Relaxed surfaces of TaTlF6 (R-3)

Miller indices refer to the conventional cell with roughly a = 7.6 Å, c = 7.8 Å. A slab's termination, or an adsorbate's site, needn't be the most stable one. Unless it was free, the lattice is the bulk crystal's, which may come from another functional.

A (11-20) slab (12 F, 2 Ta and 2 Tl atoms), relaxed in r2SCAN with the first 6 atoms held:
16
Lattice="5.1013 0 0 -1.1393 6.7035 0 0 0 21.6968" pbc="T T F"
F -0.435 4.982 9.372
F 2.435 6.301 10.018
F 0.893 0.778 10.444
F 3.639 2.574 11.253
F 0.958 3.755 11.679
F 3.827 5.074 12.324
F 3.099 5.885 7.451
F 1.52 0.458 7.892
F 4.356 1.717 8.529
Ta 5.099 0 8.903
Tl 2.027 3.327 9.17
Tl 2.505 0.025 12.527
Ta -0.568 3.351 12.794
F 0.175 1.635 13.168
F 3.012 2.893 13.804
F 0.294 4.171 14.246

A (11-20) slab with H2O added as an adsorbate (12 F, 2 H, 1 O, 2 Ta and 2 Tl atoms), relaxed in r2SCAN with the first 8 atoms held:
19
Lattice="5.1013 0 0 -1.1393 6.7035 0 0 0 21.6968" pbc="T T F"
F 3.099 5.885 6.201
F 1.52 0.458 6.642
F 4.356 1.717 7.279
Ta 5.099 0 7.653
Tl 2.027 3.327 7.92
F -0.435 4.982 8.122
F 2.435 6.301 8.768
F 0.893 0.778 9.194
F 3.65 2.534 10.06
F 0.962 3.723 10.555
F 3.788 5.017 11.076
Tl 1.459 6.672 11.409
Ta 4.499 3.318 11.589
F 0.116 1.618 12.05
F 2.955 2.916 12.614
F 0.17 4.184 13.101
O 2.465 5.694 13.841
H 2.068 4.816 13.865
H 3.408 5.543 13.962
